Relaxed structures from a DFT study of Co(CH3C(O)CHC(CH2)O) adsorbed on Co/Si-terminated CoSi(100)

They can include metastable forms and reference structures, such as a clean host or a free molecule. Learned potentials proposed many of the starting structures, and made any amorphous part.

A slab (C5Co49H6O2Si48, net moment 1.2 μB), relaxed in rev-vdW-DF2 with the first 48 atoms held:
110
Lattice="12.4992 0 0 -3.1248 9.3744 0 0 0 25" pbc="T T F"
Co 0 2.219 6
Co 6.25 2.219 6
Co 3.125 5.344 6
Co 9.374 5.344 6
Co 0 8.469 6
Co 6.25 8.469 6
Si 0.983 0 6.055
Si 7.232 0 6.055
Si 4.107 3.125 6.055
Si 10.357 3.125 6.055
Si 0.983 6.25 6.055
Si 7.232 6.25 6.055
Si 4.687 0.58 6.874
Si 10.937 0.58 6.874
Co 2.468 1.562 6.929
Co 8.718 1.562 6.929
Si 1.562 3.704 6.874
Si 7.812 3.704 6.874
Co -0.657 4.687 6.929
Co 5.593 4.687 6.929
Si -1.562 6.829 6.874
Si 4.687 6.829 6.874
Co 2.468 7.812 6.929
Co 8.718 7.812 6.929
Co 4.687 2.468 8.21
Co 10.937 2.468 8.21
Co 1.562 5.593 8.21
Co 7.812 5.593 8.21
Co -1.562 8.718 8.21
Co 4.687 8.718 8.21
Si 0.58 1.562 8.264
Si 6.829 1.562 8.264
Si 3.704 4.687 8.264
Si 9.954 4.687 8.264
Si 0.58 7.812 8.264
Si 6.829 7.812 8.264
Co 5.344 0 9.139
Co 11.594 0 9.139
Si 3.125 0.983 9.084
Si 9.374 0.983 9.084
Co 2.219 3.125 9.139
Co 8.469 3.125 9.139
Si 0 4.107 9.084
Si 6.25 4.107 9.084
Co -0.906 6.25 9.139
Co 5.344 6.25 9.139
Si 3.125 7.232 9.084
Si 9.374 7.232 9.084
Co 0.012 2.216 10.427
Co 6.263 2.212 10.438
Co 3.135 5.344 10.43
Co 9.38 5.338 10.426
Co 0.014 8.476 10.425
Co 6.276 8.464 10.411
Si 0.987 0.004 10.492
Si 4.106 3.118 10.514
Si 10.356 3.126 10.49
Si 7.235 6.244 10.489
Si 0.982 6.258 10.495
Si 4.117 9.367 10.462
Si 4.695 0.556 11.333
Si 10.949 0.571 11.302
Co 2.481 1.539 11.339
Co 8.749 1.532 11.291
Si 1.561 3.719 11.29
Si 7.809 3.686 11.331
Co -0.65 4.668 11.301
Co 5.606 4.658 11.325
Si -1.56 6.818 11.299
Si 4.699 6.817 11.277
Co 2.47 7.816 11.323
Co 8.736 7.788 11.305
Co 4.684 2.41 12.637
Co 10.969 2.491 12.609
Co 7.852 5.617 12.607
Co 1.597 5.654 12.621
Co -1.52 8.729 12.6
Co 4.757 8.727 12.562
Si 6.871 1.461 12.716
Si 0.593 1.558 12.822
Si 6.876 7.808 12.846
Si 3.741 4.675 12.871
Si 9.963 4.657 12.853
Si 0.602 7.829 12.862
Co 8.453 3.038 13.445
Co 2.181 3.123 13.358
Si 0.082 4.088 13.448
Co -0.925 6.2 13.403
Co 5.33 6.253 13.381
Si 3.237 7.178 13.43
Co 8.473 9.326 13.408
Si 9.48 0.93 13.472
Si 6.307 4.194 13.537
Si 9.464 7.191 13.464
Si 3.114 0.939 13.601
Co 2.267 9.257 13.568
Co 6.33 2.334 14.674
C 2.953 0.831 15.58
C 2.156 9.24 15.692
C 4.393 1.021 15.8
H -0.568 9.213 15.831
O 7.311 1.113 15.873
O 4.822 2.223 15.888
C 6.679 0.026 16.045
H 2.347 1.649 15.987
H 1.704 8.289 15.99
H 5.305 8.18 16.241
H 3.771 7.31 16.594
C 4.302 8.266 16.685
H 4.43 8.498 17.756

A slab (C5Co49H6O2Si48, net moment 1.9 μB), relaxed in rev-vdW-DF2 with the first 48 atoms held:
110
Lattice="12.4992 0 0 -3.1248 9.3744 0 0 0 25" pbc="T T F"
Co 0 2.219 6
Co 6.25 2.219 6
Co 3.125 5.344 6
Co 9.374 5.344 6
Co 0 8.469 6
Co 6.25 8.469 6
Si 0.983 0 6.055
Si 7.232 0 6.055
Si 4.107 3.125 6.055
Si 10.357 3.125 6.055
Si 0.983 6.25 6.055
Si 7.232 6.25 6.055
Si 4.687 0.58 6.874
Si 10.937 0.58 6.874
Co 2.468 1.562 6.929
Co 8.718 1.562 6.929
Si 1.562 3.704 6.874
Si 7.812 3.704 6.874
Co -0.657 4.687 6.929
Co 5.593 4.687 6.929
Si -1.562 6.829 6.874
Si 4.687 6.829 6.874
Co 2.468 7.812 6.929
Co 8.718 7.812 6.929
Co 4.687 2.468 8.21
Co 10.937 2.468 8.21
Co 1.562 5.593 8.21
Co 7.812 5.593 8.21
Co -1.562 8.718 8.21
Co 4.687 8.718 8.21
Si 0.58 1.562 8.264
Si 6.829 1.562 8.264
Si 3.704 4.687 8.264
Si 9.954 4.687 8.264
Si 0.58 7.812 8.264
Si 6.829 7.812 8.264
Co 5.344 0 9.139
Co 11.594 0 9.139
Si 3.125 0.983 9.084
Si 9.374 0.983 9.084
Co 2.219 3.125 9.139
Co 8.469 3.125 9.139
Si 0 4.107 9.084
Si 6.25 4.107 9.084
Co -0.906 6.25 9.139
Co 5.344 6.25 9.139
Si 3.125 7.232 9.084
Si 9.374 7.232 9.084
Co 0.009 2.217 10.426
Co 6.267 2.209 10.43
Co 3.137 5.348 10.428
Co 9.383 5.337 10.43
Co 0.006 8.478 10.429
Co 6.28 8.464 10.414
Si 0.983 0.006 10.504
Si 4.104 3.129 10.485
Si 10.356 3.124 10.496
Si 7.239 6.244 10.493
Si 0.981 6.255 10.484
Si 4.124 9.362 10.461
Si 4.695 0.546 11.31
Si 10.948 0.573 11.311
Co 8.754 1.534 11.302
Co 2.452 1.567 11.349
Si 1.565 3.712 11.31
Si 7.809 3.685 11.334
Co -0.657 4.669 11.304
Co 5.613 4.652 11.321
Si -1.562 6.822 11.306
Si 4.707 6.81 11.28
Co 2.475 7.81 11.326
Co 8.743 7.79 11.313
Co 4.663 2.4 12.561
Co 10.973 2.495 12.632
Co 1.589 5.637 12.597
Co 7.854 5.609 12.617
Co -1.505 8.741 12.636
Co 4.754 8.71 12.563
Si 6.878 1.477 12.688
Si 3.724 4.648 12.822
Si 0.611 7.802 12.832
Si 0.6 1.559 12.861
Si 9.959 4.652 12.867
Si 6.871 7.798 12.853
Si 0.076 4.096 13.443
Co -0.925 6.203 13.42
Co 5.322 6.228 13.388
Si 3.231 7.149 13.436
Co 8.463 9.328 13.416
Si 3.153 0.933 13.546
Si 9.464 0.932 13.493
Co 8.408 3.032 13.484
Co 2.194 3.094 13.504
Si 9.463 7.193 13.475
Co 2.284 9.254 13.518
Si 6.306 4.182 13.555
Co 6.14 2.256 14.665
O 5.673 0.446 15.447
C 3.331 0.994 15.581
C 2.318 3.281 15.579
C 3.509 2.479 15.688
C 4.453 0.097 15.76
O 4.671 3.001 15.79
H 2.458 4.33 15.86
H 2.388 0.628 16.005
H 1.407 2.829 15.987
H 0.228 7.639 16.018
H 1.998 7.502 16.303
C 1.119 8.147 16.424
H 0.936 8.316 17.5

A slab (C5Co49H6O2Si48, net moment 0.3 μB), relaxed in rev-vdW-DF2 with the first 48 atoms held:
110
Lattice="12.4992 0 0 -3.1248 9.3744 0 0 0 25" pbc="T T F"
Co 0 2.219 6
Co 6.25 2.219 6
Co 3.125 5.344 6
Co 9.374 5.344 6
Co 0 8.469 6
Co 6.25 8.469 6
Si 0.983 0 6.055
Si 7.232 0 6.055
Si 4.107 3.125 6.055
Si 10.357 3.125 6.055
Si 0.983 6.25 6.055
Si 7.232 6.25 6.055
Si 4.687 0.58 6.874
Si 10.937 0.58 6.874
Co 2.468 1.562 6.929
Co 8.718 1.562 6.929
Si 1.562 3.704 6.874
Si 7.812 3.704 6.874
Co -0.657 4.687 6.929
Co 5.593 4.687 6.929
Si -1.562 6.829 6.874
Si 4.687 6.829 6.874
Co 2.468 7.812 6.929
Co 8.718 7.812 6.929
Co 4.687 2.468 8.21
Co 10.937 2.468 8.21
Co 1.562 5.593 8.21
Co 7.812 5.593 8.21
Co -1.562 8.718 8.21
Co 4.687 8.718 8.21
Si 0.58 1.562 8.264
Si 6.829 1.562 8.264
Si 3.704 4.687 8.264
Si 9.954 4.687 8.264
Si 0.58 7.812 8.264
Si 6.829 7.812 8.264
Co 5.344 0 9.139
Co 11.594 0 9.139
Si 3.125 0.983 9.084
Si 9.374 0.983 9.084
Co 2.219 3.125 9.139
Co 8.469 3.125 9.139
Si 0 4.107 9.084
Si 6.25 4.107 9.084
Co -0.906 6.25 9.139
Co 5.344 6.25 9.139
Si 3.125 7.232 9.084
Si 9.374 7.232 9.084
Co 0.009 2.212 10.428
Co 6.262 2.219 10.417
Co 9.387 5.338 10.426
Co 3.135 5.351 10.425
Co 0.009 8.47 10.424
Co 6.28 8.469 10.421
Si 4.1 3.128 10.472
Si 10.357 3.112 10.506
Si 0.98 6.254 10.499
Si 7.24 6.25 10.492
Si -2.141 9.371 10.509
Si 4.121 9.365 10.482
Si 4.682 0.548 11.326
Si 10.944 0.565 11.321
Co 2.476 1.526 11.336
Co 8.746 1.541 11.318
Si 1.563 3.701 11.292
Si 7.829 3.705 11.305
Co -0.649 4.654 11.313
Co 5.604 4.676 11.284
Si -1.55 6.82 11.305
Si 4.706 6.826 11.294
Co 2.481 7.801 11.32
Co 8.751 7.782 11.314
Co 4.683 2.479 12.555
Co 10.968 2.465 12.64
Co 1.601 5.627 12.615
Co 7.847 5.603 12.617
Co -1.484 8.74 12.637
Co 4.783 8.726 12.59
Si 6.799 1.607 12.666
Si 3.742 4.672 12.847
Si 6.882 7.792 12.846
Si 0.612 1.542 12.858
Si 9.967 4.642 12.859
Si 0.631 7.824 12.872
Co 2.208 3.101 13.364
Co -0.911 6.191 13.398
Co 5.345 6.203 13.403
Si 3.252 7.15 13.444
Co 8.484 9.31 13.419
Co 8.394 3.081 13.465
Si 0.092 4.059 13.452
Si 6.267 4.077 13.457
Si 9.483 7.185 13.463
Co 2.317 9.257 13.469
Si 9.483 0.904 13.582
Si 3.244 0.972 13.635
Co 7.489 0.973 14.65
O 5.729 0.367 15.313
C 3.44 0.892 15.626
C 4.864 1.192 15.881
H 0.076 9.217 15.867
O 7.653 2.22 16.049
H 2.755 1.568 16.155
C 5.311 2.309 16.587
C 6.659 2.725 16.691
H 7.339 4.733 16.918
H 4.563 2.905 17.109
C 7.01 3.9 17.561
H 7.859 3.639 18.208
H 6.166 4.232 18.175

A slab (C5Co49H6O2Si48, net moment 2 μB), relaxed in rev-vdW-DF2 with the first 48 atoms held:
110
Lattice="12.4992 0 0 -3.1248 9.3744 0 0 0 25" pbc="T T F"
Co 0 2.219 6
Co 6.25 2.219 6
Co 3.125 5.344 6
Co 9.374 5.344 6
Co 0 8.469 6
Co 6.25 8.469 6
Si 0.983 0 6.055
Si 7.232 0 6.055
Si 4.107 3.125 6.055
Si 10.357 3.125 6.055
Si 0.983 6.25 6.055
Si 7.232 6.25 6.055
Si 4.687 0.58 6.874
Si 10.937 0.58 6.874
Co 2.468 1.562 6.929
Co 8.718 1.562 6.929
Si 1.562 3.704 6.874
Si 7.812 3.704 6.874
Co -0.657 4.687 6.929
Co 5.593 4.687 6.929
Si -1.562 6.829 6.874
Si 4.687 6.829 6.874
Co 2.468 7.812 6.929
Co 8.718 7.812 6.929
Co 4.687 2.468 8.21
Co 10.937 2.468 8.21
Co 1.562 5.593 8.21
Co 7.812 5.593 8.21
Co -1.562 8.718 8.21
Co 4.687 8.718 8.21
Si 0.58 1.562 8.264
Si 6.829 1.562 8.264
Si 3.704 4.687 8.264
Si 9.954 4.687 8.264
Si 0.58 7.812 8.264
Si 6.829 7.812 8.264
Co 5.344 0 9.139
Co 11.594 0 9.139
Si 3.125 0.983 9.084
Si 9.374 0.983 9.084
Co 2.219 3.125 9.139
Co 8.469 3.125 9.139
Si 0 4.107 9.084
Si 6.25 4.107 9.084
Co -0.906 6.25 9.139
Co 5.344 6.25 9.139
Si 3.125 7.232 9.084
Si 9.374 7.232 9.084
Co 0.01 2.226 10.427
Co 6.258 2.214 10.424
Co 3.145 5.335 10.421
Co 9.394 5.364 10.43
Co 0.026 8.464 10.417
Co 6.258 8.465 10.425
Si 4.109 3.117 10.502
Si 10.356 3.143 10.476
Si 0.991 6.243 10.488
Si 7.236 6.259 10.503
Si -2.139 9.363 10.481
Si 4.104 9.37 10.49
Si 4.695 0.56 11.306
Si 10.926 0.572 11.323
Co 2.495 1.526 11.311
Co 8.716 1.552 11.29
Si 1.591 3.686 11.31
Si 7.812 3.708 11.298
Co -0.638 4.684 11.329
Co 5.612 4.66 11.313
Si -1.523 6.804 11.317
Si 4.696 6.811 11.303
Co 2.492 7.773 11.307
Co 8.707 7.816 11.374
Co 4.722 2.47 12.625
Co 10.944 2.515 12.58
Co 1.624 5.58 12.597
Co 7.868 5.619 12.622
Co -1.522 8.681 12.557
Co 4.732 8.74 12.608
Si 0.562 1.58 12.704
Si 6.849 1.552 12.845
Si 0.61 7.767 12.838
Si 6.851 7.813 12.837
Si 3.731 4.633 12.868
Si 9.997 4.682 12.856
Si 9.405 0.995 13.432
Co 8.447 3.097 13.407
Co 5.334 6.196 13.41
Co 2.231 9.297 13.4
Si 3.265 0.89 13.53
Co 2.168 3.018 13.481
Si 0.091 4.044 13.497
Si 6.337 4.074 13.471
Co -0.828 6.117 13.539
Si 9.487 7.13 13.507
Si 3.224 7.169 13.462
Co 11.524 0.02 13.551
Co 1.334 0.812 14.703
O 12.031 0.393 15.443
C 9.408 7.378 15.467
C -0.828 6.329 15.611
C 8.489 8.528 15.596
C -1.618 7.534 15.691
O -1.076 8.684 15.797
H 0.209 6.457 15.94
H 9.008 6.457 15.912
H 6.675 7.411 15.948
H -1.308 5.432 16.018
H 6.518 9.184 16.174
C 7.183 8.321 16.304
H 7.388 8.19 17.381

A slab (C5Co49H6O2Si48, net moment 0.7 μB), relaxed in rev-vdW-DF2 with the first 48 atoms held:
110
Lattice="12.4992 0 0 -3.1248 9.3744 0 0 0 25" pbc="T T F"
Co 0 2.219 6
Co 6.25 2.219 6
Co 3.125 5.344 6
Co 9.374 5.344 6
Co 0 8.469 6
Co 6.25 8.469 6
Si 0.983 0 6.055
Si 7.232 0 6.055
Si 4.107 3.125 6.055
Si 10.357 3.125 6.055
Si 0.983 6.25 6.055
Si 7.232 6.25 6.055
Si 4.687 0.58 6.874
Si 10.937 0.58 6.874
Co 2.468 1.562 6.929
Co 8.718 1.562 6.929
Si 1.562 3.704 6.874
Si 7.812 3.704 6.874
Co -0.657 4.687 6.929
Co 5.593 4.687 6.929
Si -1.562 6.829 6.874
Si 4.687 6.829 6.874
Co 2.468 7.812 6.929
Co 8.718 7.812 6.929
Co 4.687 2.468 8.21
Co 10.937 2.468 8.21
Co 1.562 5.593 8.21
Co 7.812 5.593 8.21
Co -1.562 8.718 8.21
Co 4.687 8.718 8.21
Si 0.58 1.562 8.264
Si 6.829 1.562 8.264
Si 3.704 4.687 8.264
Si 9.954 4.687 8.264
Si 0.58 7.812 8.264
Si 6.829 7.812 8.264
Co 5.344 0 9.139
Co 11.594 0 9.139
Si 3.125 0.983 9.084
Si 9.374 0.983 9.084
Co 2.219 3.125 9.139
Co 8.469 3.125 9.139
Si 0 4.107 9.084
Si 6.25 4.107 9.084
Co -0.906 6.25 9.139
Co 5.344 6.25 9.139
Si 3.125 7.232 9.084
Si 9.374 7.232 9.084
Co 0.015 2.213 10.428
Co 6.258 2.212 10.422
Co 3.142 5.34 10.422
Co 9.391 5.362 10.426
Co 0.014 8.462 10.423
Co 6.267 8.466 10.428
Si 4.107 3.116 10.5
Si 10.357 3.132 10.464
Si 0.987 6.25 10.492
Si 7.237 6.265 10.5
Si -2.141 9.361 10.513
Si 4.108 9.367 10.493
Si 4.692 0.562 11.301
Si 10.943 0.568 11.324
Co 2.494 1.53 11.319
Co 8.719 1.548 11.286
Si 1.584 3.694 11.298
Si 7.809 3.699 11.294
Co -0.639 4.665 11.288
Co 5.604 4.658 11.31
Si -1.547 6.823 11.305
Si 4.703 6.815 11.302
Co 2.497 7.776 11.31
Co 8.725 7.81 11.391
Co 4.737 2.47 12.62
Co 10.946 2.518 12.568
Co 1.618 5.595 12.6
Co 7.847 5.598 12.597
Co -1.538 8.702 12.644
Co 4.754 8.739 12.618
Si 0.543 1.575 12.736
Si 6.862 1.552 12.848
Si 9.976 4.686 12.815
Si 3.735 4.639 12.866
Si 0.618 7.791 12.853
Si 6.877 7.796 12.868
Si 9.429 0.988 13.417
Co 2.16 3.07 13.441
Co 8.457 3.088 13.407
Co -0.865 6.173 13.374
Co 5.341 6.193 13.405
Co 2.249 9.301 13.387
Si 3.283 0.919 13.524
Si 0.069 4.068 13.455
Si 6.337 4.064 13.469
Si 3.237 7.172 13.458
Co 11.55 0.001 13.562
Si 9.474 7.087 13.605
Co 1.413 0.927 14.69
C 9.179 6.982 15.567
C 8.292 9.342 15.701
H 8.156 6.633 15.758
C 9.414 8.416 15.785
O 0.235 1.953 15.877
O -1.866 8.803 15.897
C 11.625 1.355 16.049
H 9.943 6.347 16.032
H 7.321 8.921 15.977
H 10.529 3.178 16.299
H 9.527 1.693 16.476
C 10.51 2.144 16.672
H 10.668 2.171 17.763
